Relaxed structures from a DFT study of these cases:
- a 2-atom Co cluster on bare TaC(100)
- a single Co adatom on bare TaC(100)
- a 3-atom Co cluster on bare TaC(100)
- a 4-atom Co cluster on bare TaC(100)
- a 5-atom Co cluster on bare TaC(100)
- a 6-atom Co cluster on bare TaC(100)

They can include metastable forms and reference structures, such as a clean host or a free molecule. Learned potentials proposed many of the starting structures, and made any amorphous part.

A slab (C52Co4Ta52, net moment 7.7 μB), relaxed in r2SCAN+rVV10 with the first 52 atoms held:
108
Lattice="11.3545 0 0 0 11.3545 0 0 0 25.2" pbc="T T F"
C 0 0 2
Ta 2.184 0.437 2
C 4.367 0.873 2
Ta 6.551 1.31 2
C 8.734 1.747 2
Ta 10.918 2.184 2
C 1.747 2.62 2
Ta 3.93 3.057 2
C 6.114 3.494 2
Ta 8.298 3.93 2
C 10.481 4.367 2
Ta 1.31 4.804 2
C 3.494 5.24 2
Ta 5.677 5.677 2
C 7.861 6.114 2
Ta 10.044 6.551 2
C 0.873 6.987 2
Ta 3.057 7.424 2
C 5.24 7.861 2
Ta 7.424 8.298 2
C 9.608 8.734 2
Ta 0.437 9.171 2
C 2.62 9.608 2
Ta 4.804 10.044 2
C 6.987 10.481 2
Ta 9.171 10.918 2
Ta 0 0 4.227
C 2.184 0.437 4.227
Ta 4.367 0.873 4.227
C 6.551 1.31 4.227
Ta 8.734 1.747 4.227
C 10.918 2.184 4.227
Ta 1.747 2.62 4.227
C 3.93 3.057 4.227
Ta 6.114 3.494 4.227
C 8.298 3.93 4.227
Ta 10.481 4.367 4.227
C 1.31 4.804 4.227
Ta 3.494 5.24 4.227
C 5.677 5.677 4.227
Ta 7.861 6.114 4.227
C 10.044 6.551 4.227
Ta 0.873 6.987 4.227
C 3.057 7.424 4.227
Ta 5.24 7.861 4.227
C 7.424 8.298 4.227
Ta 9.608 8.734 4.227
C 0.437 9.171 4.227
Ta 2.62 9.608 4.227
C 4.804 10.044 4.227
Ta 6.987 10.481 4.227
C 9.171 10.918 4.227
C 4.367 0.873 6.409
Ta 10.93 2.182 6.388
Ta 8.293 3.923 6.394
Ta 1.317 4.8 6.394
Ta 5.676 5.666 6.388
Ta 10.044 6.551 6.389
Ta 3.058 7.436 6.388
Ta 7.417 8.302 6.394
Ta 0.441 9.178 6.394
Ta 9.159 10.919 6.388
C 11.351 0.002 6.491
Ta 2.194 0.439 6.466
Ta 6.54 1.307 6.466
C 8.738 1.745 6.491
C 1.741 2.628 6.497
Ta 3.933 3.046 6.466
C 6.122 3.499 6.497
C 10.484 4.367 6.471
C 3.495 5.244 6.491
C 7.861 6.111 6.472
C 0.873 6.991 6.471
C 5.239 7.857 6.491
C 9.604 8.734 6.471
C 2.612 9.602 6.497
Ta 4.801 10.055 6.466
C 6.993 10.473 6.497
Ta 4.367 0.874 8.536
Ta 10.471 4.375 8.536
Ta 7.869 6.124 8.536
Ta 0.866 6.978 8.536
Ta 9.617 8.726 8.536
C 2.142 0.432 8.639
C 6.592 1.315 8.639
Ta 8.76 1.754 8.569
Ta 1.705 2.651 8.616
C 3.925 3.099 8.639
Ta 6.144 3.535 8.615
Ta 3.486 5.266 8.569
Ta 5.247 7.835 8.569
Ta 2.59 9.566 8.616
C 4.809 10.002 8.639
Ta 7.029 10.45 8.616
Ta 11.328 11.347 8.569
C 10.916 2.191 8.721
C 8.307 3.937 8.715
C 1.303 4.813 8.715
C 5.685 5.679 8.721
C 10.044 6.551 8.701
C 3.049 7.422 8.721
C 7.431 8.288 8.715
C 0.427 9.164 8.715
C 9.173 10.91 8.721
Co 2.661 0.531 10.445
Co 6.074 1.215 10.445
Co 4.025 2.578 10.446
Co 4.71 10.523 10.445

A slab (C52Co4Ta52, net moment 7.9 μB), relaxed in r2SCAN+rVV10 with the first 52 atoms held:
108
Lattice="11.3545 0 0 0 11.3545 0 0 0 25.2" pbc="T T F"
C 0 0 2
Ta 2.184 0.437 2
C 4.367 0.873 2
Ta 6.551 1.31 2
C 8.734 1.747 2
Ta 10.918 2.184 2
C 1.747 2.62 2
Ta 3.93 3.057 2
C 6.114 3.494 2
Ta 8.298 3.93 2
C 10.481 4.367 2
Ta 1.31 4.804 2
C 3.494 5.24 2
Ta 5.677 5.677 2
C 7.861 6.114 2
Ta 10.044 6.551 2
C 0.873 6.987 2
Ta 3.057 7.424 2
C 5.24 7.861 2
Ta 7.424 8.298 2
C 9.608 8.734 2
Ta 0.437 9.171 2
C 2.62 9.608 2
Ta 4.804 10.044 2
C 6.987 10.481 2
Ta 9.171 10.918 2
Ta 0 0 4.227
C 2.184 0.437 4.227
Ta 4.367 0.873 4.227
C 6.551 1.31 4.227
Ta 8.734 1.747 4.227
C 10.918 2.184 4.227
Ta 1.747 2.62 4.227
C 3.93 3.057 4.227
Ta 6.114 3.494 4.227
C 8.298 3.93 4.227
Ta 10.481 4.367 4.227
C 1.31 4.804 4.227
Ta 3.494 5.24 4.227
C 5.677 5.677 4.227
Ta 7.861 6.114 4.227
C 10.044 6.551 4.227
Ta 0.873 6.987 4.227
C 3.057 7.424 4.227
Ta 5.24 7.861 4.227
C 7.424 8.298 4.227
Ta 9.608 8.734 4.227
C 0.437 9.171 4.227
Ta 2.62 9.608 4.227
C 4.804 10.044 4.227
Ta 6.987 10.481 4.227
C 9.171 10.918 4.227
C 4.367 0.873 6.413
Ta 10.93 2.181 6.386
Ta 8.293 3.922 6.396
Ta 1.318 4.799 6.396
Ta 5.675 5.665 6.385
Ta 10.044 6.551 6.389
Ta 3.06 7.436 6.385
Ta 7.416 8.302 6.396
Ta 0.441 9.179 6.396
Ta 9.159 10.921 6.385
C 11.349 0 6.498
Ta 2.193 0.44 6.472
Ta 6.541 1.307 6.472
C 8.739 1.746 6.498
C 1.744 2.626 6.501
Ta 3.934 3.047 6.472
C 6.12 3.497 6.501
C 10.483 4.367 6.476
C 3.494 5.246 6.498
C 7.86 6.112 6.476
C 0.874 6.99 6.476
C 5.24 7.856 6.498
C 9.605 8.735 6.476
C 2.614 9.604 6.501
Ta 4.801 10.054 6.473
C 6.991 10.475 6.501
Ta 4.367 0.874 8.54
Ta 10.471 4.375 8.544
Ta 7.869 6.124 8.544
Ta 0.865 6.977 8.544
Ta 9.618 8.726 8.544
C 2.144 0.433 8.645
C 6.59 1.314 8.645
Ta 8.761 1.755 8.581
Ta 1.703 2.652 8.625
C 3.927 3.096 8.645
Ta 6.146 3.537 8.625
Ta 3.486 5.268 8.581
Ta 5.248 7.834 8.581
Ta 2.589 9.564 8.625
C 4.808 10.005 8.645
Ta 7.031 10.449 8.625
Ta 11.327 11.346 8.581
C 10.917 2.19 8.739
C 8.308 3.935 8.731
C 1.305 4.814 8.731
C 5.684 5.678 8.739
C 10.044 6.551 8.716
C 3.05 7.423 8.739
C 7.429 8.287 8.731
C 0.426 9.166 8.731
C 9.171 10.911 8.739
Co 2.657 0.53 10.45
Co 6.077 1.217 10.45
Co 4.024 2.582 10.45
Co 4.711 10.519 10.45

A slab (C52Co4Ta52, net moment 6.4 μB), relaxed in r2SCAN+rVV10 with the first 52 atoms held:
108
Lattice="11.3545 0 0 0 11.3545 0 0 0 25.2" pbc="T T F"
C 0 0 2
Ta 2.184 0.437 2
C 4.367 0.873 2
Ta 6.551 1.31 2
C 8.734 1.747 2
Ta 10.918 2.184 2
C 1.747 2.62 2
Ta 3.93 3.057 2
C 6.114 3.494 2
Ta 8.298 3.93 2
C 10.481 4.367 2
Ta 1.31 4.804 2
C 3.494 5.24 2
Ta 5.677 5.677 2
C 7.861 6.114 2
Ta 10.044 6.551 2
C 0.873 6.987 2
Ta 3.057 7.424 2
C 5.24 7.861 2
Ta 7.424 8.298 2
C 9.608 8.734 2
Ta 0.437 9.171 2
C 2.62 9.608 2
Ta 4.804 10.044 2
C 6.987 10.481 2
Ta 9.171 10.918 2
Ta 0 0 4.227
C 2.184 0.437 4.227
Ta 4.367 0.873 4.227
C 6.551 1.31 4.227
Ta 8.734 1.747 4.227
C 10.918 2.184 4.227
Ta 1.747 2.62 4.227
C 3.93 3.057 4.227
Ta 6.114 3.494 4.227
C 8.298 3.93 4.227
Ta 10.481 4.367 4.227
C 1.31 4.804 4.227
Ta 3.494 5.24 4.227
C 5.677 5.677 4.227
Ta 7.861 6.114 4.227
C 10.044 6.551 4.227
Ta 0.873 6.987 4.227
C 3.057 7.424 4.227
Ta 5.24 7.861 4.227
C 7.424 8.298 4.227
Ta 9.608 8.734 4.227
C 0.437 9.171 4.227
Ta 2.62 9.608 4.227
C 4.804 10.044 4.227
Ta 6.987 10.481 4.227
C 9.171 10.918 4.227
Ta 2.18 0.426 6.386
Ta 6.551 1.312 6.387
Ta 10.921 2.192 6.385
Ta 3.922 3.062 6.395
Ta 8.301 3.941 6.394
Ta 5.665 5.68 6.385
C 0.874 6.987 6.412
Ta 7.439 8.294 6.388
Ta 4.801 10.038 6.395
Ta 9.18 10.909 6.396
C 0 0.004 6.494
C 4.367 0.872 6.474
C 8.734 1.749 6.475
C 1.746 2.615 6.496
C 6.111 3.494 6.475
C 10.475 4.362 6.497
Ta 1.308 4.813 6.471
C 3.498 5.234 6.501
C 7.856 6.115 6.494
Ta 10.055 6.561 6.481
Ta 3.047 7.42 6.471
C 5.246 7.861 6.495
C 9.603 8.741 6.503
Ta 0.434 9.158 6.481
C 2.627 9.611 6.496
C 6.99 10.482 6.475
Ta 4.375 0.887 8.542
Ta 8.723 1.737 8.541
Ta 6.125 3.485 8.542
Ta 0.885 6.979 8.544
Ta 6.974 10.492 8.543
Ta 11.345 0.029 8.578
Ta 1.754 2.592 8.578
Ta 10.444 4.311 8.613
Ta 3.542 5.207 8.623
Ta 7.832 6.105 8.576
C 10.004 6.54 8.647
Ta 5.267 7.871 8.576
Ta 9.56 8.768 8.65
C 0.438 9.213 8.644
Ta 2.662 9.66 8.612
C 2.192 0.436 8.742
C 6.551 1.311 8.715
C 10.91 2.178 8.74
C 3.936 3.047 8.729
C 8.287 3.925 8.733
C 1.312 4.76 8.651
C 5.679 5.672 8.738
C 3.099 7.431 8.656
C 7.423 8.306 8.729
C 4.817 10.05 8.732
C 9.164 10.927 8.722
Co 10.541 6.716 10.421
Co 0.467 8.658 10.419
Co 1.206 5.284 10.452
Co 2.561 7.332 10.457

A slab (C52Co4Ta52, net moment 5.3 μB), relaxed in r2SCAN+rVV10 with the first 52 atoms held:
108
Lattice="11.3545 0 0 0 11.3545 0 0 0 25.2" pbc="T T F"
C 0 0 2
Ta 2.184 0.437 2
C 4.367 0.873 2
Ta 6.551 1.31 2
C 8.734 1.747 2
Ta 10.918 2.184 2
C 1.747 2.62 2
Ta 3.93 3.057 2
C 6.114 3.494 2
Ta 8.298 3.93 2
C 10.481 4.367 2
Ta 1.31 4.804 2
C 3.494 5.24 2
Ta 5.677 5.677 2
C 7.861 6.114 2
Ta 10.044 6.551 2
C 0.873 6.987 2
Ta 3.057 7.424 2
C 5.24 7.861 2
Ta 7.424 8.298 2
C 9.608 8.734 2
Ta 0.437 9.171 2
C 2.62 9.608 2
Ta 4.804 10.044 2
C 6.987 10.481 2
Ta 9.171 10.918 2
Ta 0 0 4.227
C 2.184 0.437 4.227
Ta 4.367 0.873 4.227
C 6.551 1.31 4.227
Ta 8.734 1.747 4.227
C 10.918 2.184 4.227
Ta 1.747 2.62 4.227
C 3.93 3.057 4.227
Ta 6.114 3.494 4.227
C 8.298 3.93 4.227
Ta 10.481 4.367 4.227
C 1.31 4.804 4.227
Ta 3.494 5.24 4.227
C 5.677 5.677 4.227
Ta 7.861 6.114 4.227
C 10.044 6.551 4.227
Ta 0.873 6.987 4.227
C 3.057 7.424 4.227
Ta 5.24 7.861 4.227
C 7.424 8.298 4.227
Ta 9.608 8.734 4.227
C 0.437 9.171 4.227
Ta 2.62 9.608 4.227
C 4.804 10.044 4.227
Ta 6.987 10.481 4.227
C 9.171 10.918 4.227
Ta 2.178 0.445 6.394
Ta 3.944 3.057 6.395
Ta 1.297 4.794 6.399
Ta 5.692 5.665 6.402
Ta 10.04 6.528 6.401
Ta 3.06 7.431 6.391
Ta 7.421 8.3 6.379
Ta 0.44 9.171 6.387
Ta 4.803 10.057 6.393
Ta 9.169 10.925 6.398
C 4.362 0.878 6.499
Ta 6.557 1.337 6.487
C 8.735 1.733 6.475
Ta 10.899 2.203 6.486
C 1.75 2.623 6.494
C 6.113 3.502 6.491
Ta 8.304 3.903 6.524
C 10.482 4.371 6.492
C 3.494 5.245 6.471
C 7.862 6.116 6.494
C 0.875 6.985 6.471
C 5.241 7.864 6.473
C 9.608 8.73 6.474
C 2.621 9.612 6.475
C 6.984 10.479 6.484
C 0.001 11.349 6.484
Ta 3.476 5.258 8.54
Ta 0.883 7.008 8.54
Ta 5.226 7.855 8.541
Ta 9.616 8.727 8.54
Ta 2.633 9.607 8.545
Ta 4.338 0.867 8.588
C 6.528 1.273 8.64
C 10.952 2.15 8.643
Ta 1.774 2.63 8.582
Ta 6.059 3.553 8.645
C 8.289 3.987 8.641
Ta 10.513 4.438 8.647
Ta 7.851 6.17 8.58
Ta 6.972 10.425 8.569
Ta 0.034 11.307 8.569
C 2.184 0.434 8.736
Ta 8.759 1.615 8.674
C 3.918 3.075 8.718
C 1.322 4.821 8.709
C 5.669 5.697 8.727
C 10.052 6.559 8.726
C 3.059 7.429 8.716
C 7.425 8.299 8.739
C 0.439 9.161 8.729
C 4.795 10.044 8.729
C 9.178 10.872 8.682
Co 6.764 1.71 10.414
Co 10.561 2.469 10.416
Co 8.388 3.471 10.393
Co 8.776 1.517 11.534

A slab (C52Co4Ta52, net moment 5.3 μB), relaxed in r2SCAN+rVV10 with the first 52 atoms held:
108
Lattice="11.3545 0 0 0 11.3545 0 0 0 25.2" pbc="T T F"
C 0 0 2
Ta 2.184 0.437 2
C 4.367 0.873 2
Ta 6.551 1.31 2
C 8.734 1.747 2
Ta 10.918 2.184 2
C 1.747 2.62 2
Ta 3.93 3.057 2
C 6.114 3.494 2
Ta 8.298 3.93 2
C 10.481 4.367 2
Ta 1.31 4.804 2
C 3.494 5.24 2
Ta 5.677 5.677 2
C 7.861 6.114 2
Ta 10.044 6.551 2
C 0.873 6.987 2
Ta 3.057 7.424 2
C 5.24 7.861 2
Ta 7.424 8.298 2
C 9.608 8.734 2
Ta 0.437 9.171 2
C 2.62 9.608 2
Ta 4.804 10.044 2
C 6.987 10.481 2
Ta 9.171 10.918 2
Ta 0 0 4.227
C 2.184 0.437 4.227
Ta 4.367 0.873 4.227
C 6.551 1.31 4.227
Ta 8.734 1.747 4.227
C 10.918 2.184 4.227
Ta 1.747 2.62 4.227
C 3.93 3.057 4.227
Ta 6.114 3.494 4.227
C 8.298 3.93 4.227
Ta 10.481 4.367 4.227
C 1.31 4.804 4.227
Ta 3.494 5.24 4.227
C 5.677 5.677 4.227
Ta 7.861 6.114 4.227
C 10.044 6.551 4.227
Ta 0.873 6.987 4.227
C 3.057 7.424 4.227
Ta 5.24 7.861 4.227
C 7.424 8.298 4.227
Ta 9.608 8.734 4.227
C 0.437 9.171 4.227
Ta 2.62 9.608 4.227
C 4.804 10.044 4.227
Ta 6.987 10.481 4.227
C 9.171 10.918 4.227
Ta 2.181 0.437 6.387
Ta 6.554 1.308 6.379
Ta 10.915 2.176 6.391
Ta 3.934 3.08 6.401
Ta 8.283 3.943 6.402
Ta 1.324 4.814 6.399
Ta 10.03 6.551 6.395
Ta 0.443 9.162 6.394
Ta 4.806 10.036 6.397
Ta 9.172 10.905 6.393
C 4.367 0.878 6.474
C 8.734 1.744 6.473
C 1.746 2.622 6.471
C 6.113 3.492 6.494
C 10.481 4.363 6.47
C 3.493 5.237 6.491
Ta 5.671 5.705 6.524
C 7.862 6.106 6.491
C 0.871 6.984 6.493
Ta 3.077 7.404 6.487
C 5.239 7.874 6.474
Ta 7.417 8.27 6.487
C 9.613 8.729 6.499
C 2.619 9.613 6.484
C 6.991 10.482 6.484
C 11.353 11.349 6.475
Ta 11.341 0.001 8.544
Ta 4.358 0.881 8.539
Ta 8.749 1.753 8.54
Ta 1.737 2.599 8.54
Ta 10.499 4.349 8.539
Ta 6.125 3.437 8.58
Ta 3.462 5.169 8.648
C 5.686 5.62 8.64
Ta 7.917 6.054 8.645
Ta 0.846 6.977 8.581
C 3.023 7.458 8.645
C 7.447 8.335 8.643
Ta 9.636 8.741 8.587
Ta 2.586 9.656 8.568
Ta 7.002 10.538 8.568
C 2.181 0.447 8.73
C 6.55 1.309 8.74
C 10.916 2.178 8.716
C 3.922 3.048 8.726
C 8.306 3.911 8.727
C 1.298 4.785 8.708
C 10.058 6.533 8.717
Ta 5.216 7.994 8.675
C 0.435 9.173 8.736
C 4.796 10.091 8.683
C 9.18 10.919 8.729
Co 5.588 6.131 10.393
Co 3.414 7.127 10.418
Co 7.218 7.886 10.417
Co 5.197 8.1 11.523

A slab (C52Co4Ta52, net moment 3.9 μB), relaxed in RPBE with the first 52 atoms held:
108
Lattice="11.3545 0 0 0 11.3545 0 0 0 25.2" pbc="T T F"
C 0 0 2
Ta 2.184 0.437 2
C 4.367 0.873 2
Ta 6.551 1.31 2
C 8.734 1.747 2
Ta 10.918 2.184 2
C 1.747 2.62 2
Ta 3.93 3.057 2
C 6.114 3.494 2
Ta 8.298 3.93 2
C 10.481 4.367 2
Ta 1.31 4.804 2
C 3.494 5.24 2
Ta 5.677 5.677 2
C 7.861 6.114 2
Ta 10.044 6.551 2
C 0.873 6.987 2
Ta 3.057 7.424 2
C 5.24 7.861 2
Ta 7.424 8.298 2
C 9.608 8.734 2
Ta 0.437 9.171 2
C 2.62 9.608 2
Ta 4.804 10.044 2
C 6.987 10.481 2
Ta 9.171 10.918 2
Ta 0 0 4.227
C 2.184 0.437 4.227
Ta 4.367 0.873 4.227
C 6.551 1.31 4.227
Ta 8.734 1.747 4.227
C 10.918 2.184 4.227
Ta 1.747 2.62 4.227
C 3.93 3.057 4.227
Ta 6.114 3.494 4.227
C 8.298 3.93 4.227
Ta 10.481 4.367 4.227
C 1.31 4.804 4.227
Ta 3.494 5.24 4.227
C 5.677 5.677 4.227
Ta 7.861 6.114 4.227
C 10.044 6.551 4.227
Ta 0.873 6.987 4.227
C 3.057 7.424 4.227
Ta 5.24 7.861 4.227
C 7.424 8.298 4.227
Ta 9.608 8.734 4.227
C 0.437 9.171 4.227
Ta 2.62 9.608 4.227
C 4.804 10.044 4.227
Ta 6.987 10.481 4.227
C 9.171 10.918 4.227
C 4.367 0.873 6.45
Ta 10.926 2.181 6.424
Ta 8.295 3.923 6.431
Ta 1.317 4.801 6.431
Ta 5.674 5.669 6.424
Ta 10.044 6.551 6.422
Ta 3.06 7.432 6.424
Ta 7.417 8.3 6.43
Ta 0.44 9.178 6.431
Ta 9.163 10.921 6.424
C 11.349 0 6.514
Ta 2.187 0.438 6.504
Ta 6.548 1.309 6.504
C 8.739 1.747 6.514
C 1.741 2.627 6.522
Ta 3.932 3.054 6.504
C 6.12 3.499 6.522
C 10.484 4.368 6.5
C 3.494 5.245 6.514
C 7.861 6.111 6.5
C 0.873 6.99 6.5
C 5.24 7.856 6.514
C 9.605 8.734 6.5
C 2.614 9.602 6.522
Ta 4.802 10.047 6.504
C 6.993 10.474 6.522
Ta 4.367 0.873 8.617
Ta 8.767 1.755 8.626
Ta 10.47 4.378 8.598
Ta 3.485 5.273 8.626
Ta 7.871 6.125 8.598
Ta 0.863 6.977 8.598
Ta 5.249 7.828 8.626
Ta 9.618 8.724 8.598
Ta 11.322 11.346 8.626
C 2.151 0.433 8.722
C 6.584 1.314 8.722
Ta 1.685 2.664 8.67
C 3.927 3.09 8.722
Ta 6.158 3.555 8.67
Ta 2.576 9.546 8.67
C 4.808 10.011 8.722
Ta 7.049 10.437 8.67
C 10.915 2.191 8.809
C 8.309 3.936 8.799
C 1.305 4.815 8.799
C 5.684 5.68 8.809
C 10.044 6.551 8.787
C 3.05 7.422 8.809
C 7.429 8.286 8.799
C 0.425 9.166 8.799
C 9.173 10.911 8.809
Co 2.709 0.538 10.495
Co 6.026 1.209 10.495
Co 4.032 2.532 10.495
Co 4.703 10.57 10.495

A slab (C52Co5Ta52, net moment 8.9 μB), relaxed in r2SCAN+rVV10 with the first 52 atoms held:
109
Lattice="11.3545 0 0 0 11.3545 0 0 0 25.2" pbc="T T F"
C 0 0 2
Ta 2.184 0.437 2
C 4.367 0.873 2
Ta 6.551 1.31 2
C 8.734 1.747 2
Ta 10.918 2.184 2
C 1.747 2.62 2
Ta 3.93 3.057 2
C 6.114 3.494 2
Ta 8.298 3.93 2
C 10.481 4.367 2
Ta 1.31 4.804 2
C 3.494 5.24 2
Ta 5.677 5.677 2
C 7.861 6.114 2
Ta 10.044 6.551 2
C 0.873 6.987 2
Ta 3.057 7.424 2
C 5.24 7.861 2
Ta 7.424 8.298 2
C 9.608 8.734 2
Ta 0.437 9.171 2
C 2.62 9.608 2
Ta 4.804 10.044 2
C 6.987 10.481 2
Ta 9.171 10.918 2
Ta 0 0 4.227
C 2.184 0.437 4.227
Ta 4.367 0.873 4.227
C 6.551 1.31 4.227
Ta 8.734 1.747 4.227
C 10.918 2.184 4.227
Ta 1.747 2.62 4.227
C 3.93 3.057 4.227
Ta 6.114 3.494 4.227
C 8.298 3.93 4.227
Ta 10.481 4.367 4.227
C 1.31 4.804 4.227
Ta 3.494 5.24 4.227
C 5.677 5.677 4.227
Ta 7.861 6.114 4.227
C 10.044 6.551 4.227
Ta 0.873 6.987 4.227
C 3.057 7.424 4.227
Ta 5.24 7.861 4.227
C 7.424 8.298 4.227
Ta 9.608 8.734 4.227
C 0.437 9.171 4.227
Ta 2.62 9.608 4.227
C 4.804 10.044 4.227
Ta 6.987 10.481 4.227
C 9.171 10.918 4.227
Ta 2.189 0.444 6.383
Ta 6.538 1.313 6.39
Ta 10.925 2.2 6.39
Ta 8.299 3.94 6.401
C 3.493 5.237 6.402
Ta 7.422 8.286 6.396
Ta 0.442 9.161 6.39
Ta 4.805 10.036 6.389
Ta 9.168 10.916 6.386
C -0.001 0.003 6.466
C 4.364 0.87 6.483
C 8.73 1.747 6.469
C 1.743 2.613 6.488
Ta 3.925 3.064 6.455
C 6.119 3.487 6.494
C 10.477 4.363 6.493
Ta 1.299 4.813 6.461
Ta 5.677 5.676 6.462
C 7.867 6.114 6.505
Ta 10.068 6.535 6.459
C 0.873 7 6.469
Ta 3.054 7.409 6.454
C 5.247 7.865 6.496
C 9.61 8.734 6.474
C 2.623 9.611 6.482
C 6.987 10.476 6.468
Ta 8.735 1.73 8.535
Ta 3.496 5.233 8.524
Ta 9.585 8.777 8.539
Ta 6.988 10.488 8.534
Ta 11.347 11.349 8.527
Ta 4.376 0.849 8.556
Ta 1.73 2.56 8.601
Ta 6.149 3.457 8.603
Ta 10.458 4.308 8.639
C 1.308 4.776 8.565
C 5.719 5.684 8.641
Ta 7.87 6.123 8.597
Ta 0.87 7.074 8.632
Ta 5.261 7.905 8.608
Ta 2.618 9.646 8.554
C 2.176 0.428 8.717
C 6.554 1.302 8.714
C 10.909 2.172 8.715
C 3.925 3.02 8.709
C 8.296 3.91 8.715
C 10.033 6.582 8.75
C 3.05 7.463 8.694
C 7.429 8.313 8.716
C 0.433 9.193 8.696
C 4.81 10.047 8.718
C 9.169 10.923 8.706
Co 1.526 4.974 10.391
Co 5.222 5.631 10.438
Co 3.7 3.696 10.51
Co 10.77 6.066 10.483
Co 3.021 6.763 10.49

A slab (C52Co5Ta52, net moment 8.7 μB), relaxed in r2SCAN+rVV10 with the first 52 atoms held:
109
Lattice="11.3545 0 0 0 11.3545 0 0 0 25.2" pbc="T T F"
C 0 0 2
Ta 2.184 0.437 2
C 4.367 0.873 2
Ta 6.551 1.31 2
C 8.734 1.747 2
Ta 10.918 2.184 2
C 1.747 2.62 2
Ta 3.93 3.057 2
C 6.114 3.494 2
Ta 8.298 3.93 2
C 10.481 4.367 2
Ta 1.31 4.804 2
C 3.494 5.24 2
Ta 5.677 5.677 2
C 7.861 6.114 2
Ta 10.044 6.551 2
C 0.873 6.987 2
Ta 3.057 7.424 2
C 5.24 7.861 2
Ta 7.424 8.298 2
C 9.608 8.734 2
Ta 0.437 9.171 2
C 2.62 9.608 2
Ta 4.804 10.044 2
C 6.987 10.481 2
Ta 9.171 10.918 2
Ta 0 0 4.227
C 2.184 0.437 4.227
Ta 4.367 0.873 4.227
C 6.551 1.31 4.227
Ta 8.734 1.747 4.227
C 10.918 2.184 4.227
Ta 1.747 2.62 4.227
C 3.93 3.057 4.227
Ta 6.114 3.494 4.227
C 8.298 3.93 4.227
Ta 10.481 4.367 4.227
C 1.31 4.804 4.227
Ta 3.494 5.24 4.227
C 5.677 5.677 4.227
Ta 7.861 6.114 4.227
C 10.044 6.551 4.227
Ta 0.873 6.987 4.227
C 3.057 7.424 4.227
Ta 5.24 7.861 4.227
C 7.424 8.298 4.227
Ta 9.608 8.734 4.227
C 0.437 9.171 4.227
Ta 2.62 9.608 4.227
C 4.804 10.044 4.227
Ta 6.987 10.481 4.227
C 9.171 10.918 4.227
Ta 2.189 0.445 6.38
Ta 6.537 1.317 6.39
Ta 10.924 2.202 6.391
Ta 8.295 3.942 6.401
C 3.492 5.238 6.407
Ta 7.423 8.283 6.398
Ta 0.443 9.16 6.39
Ta 4.804 10.033 6.387
Ta 9.168 10.916 6.387
C -0.001 0.002 6.472
C 4.365 0.869 6.489
C 8.73 1.748 6.476
C 1.744 2.614 6.492
Ta 3.925 3.069 6.464
C 6.117 3.488 6.5
C 10.477 4.363 6.495
Ta 1.299 4.814 6.471
Ta 5.678 5.675 6.472
C 7.867 6.114 6.512
Ta 10.066 6.534 6.463
C 0.875 6.999 6.473
Ta 3.055 7.406 6.465
C 5.247 7.863 6.501
C 9.61 8.735 6.478
C 2.622 9.612 6.487
C 6.985 10.477 6.473
Ta 8.735 1.728 8.543
Ta 3.495 5.234 8.534
Ta 9.583 8.779 8.547
Ta 6.986 10.49 8.541
Ta 11.347 11.35 8.536
Ta 4.376 0.85 8.565
Ta 1.73 2.558 8.611
Ta 6.148 3.455 8.615
Ta 10.457 4.307 8.65
C 1.308 4.777 8.571
C 5.717 5.685 8.648
Ta 7.871 6.123 8.611
Ta 0.867 7.075 8.643
Ta 5.263 7.906 8.617
Ta 2.62 9.645 8.564
C 2.175 0.428 8.733
C 6.552 1.302 8.727
C 10.907 2.173 8.73
C 3.923 3.021 8.719
C 8.294 3.912 8.727
C 3.052 7.462 8.699
C 7.43 8.311 8.732
C 0.434 9.193 8.708
C 4.81 10.047 8.736
C 9.169 10.924 8.723
C 10.034 6.582 8.762
Co 1.533 4.973 10.389
Co 5.231 5.626 10.444
Co 3.712 3.687 10.517
Co 10.768 6.063 10.491
Co 3.023 6.779 10.492
